Relaxed crystal structures

GeSiO4 (Pc), relaxed in r2SCAN+U:
{"group": "Pn", "cell": {"a": 6.985, "b": 5.081, "c": 5.022, "beta": 89.94}, "sites": [["Ge", "2a", 0.1341, 0.8079, -0.0043], ["Si", "2a", 0.3845, 0.3076, -0.0036], ["O", "2a", 0.4336, 0.2727, 0.3099], ["O", "2a", 0.1984, 0.1298, 0.9245], ["O", "2a", 0.3312, 0.6104, 0.9273], ["O", "2a", 0.5732, 0.2239, 0.8294]]}

NaMnAsO4 (Pc), relaxed in r2SCAN+U:
{"group": "Pn", "cell": {"a": 7.576, "b": 5.457, "c": 5.412, "beta": 90.03}, "sites": [["Na", "2a", 0.126, 0.1997, 0.489], ["Mn", "2a", 0.128, 0.8014, 0.9951], ["As", "2a", 0.3773, 0.3047, 0.0018], ["O", "2a", 0.3975, 0.253, 0.3088], ["O", "2a", 0.1946, 0.1568, 0.9019], ["O", "2a", 0.3561, 0.6073, 0.9435], ["O", "2a", 0.5617, 0.1982, 0.8629]]}
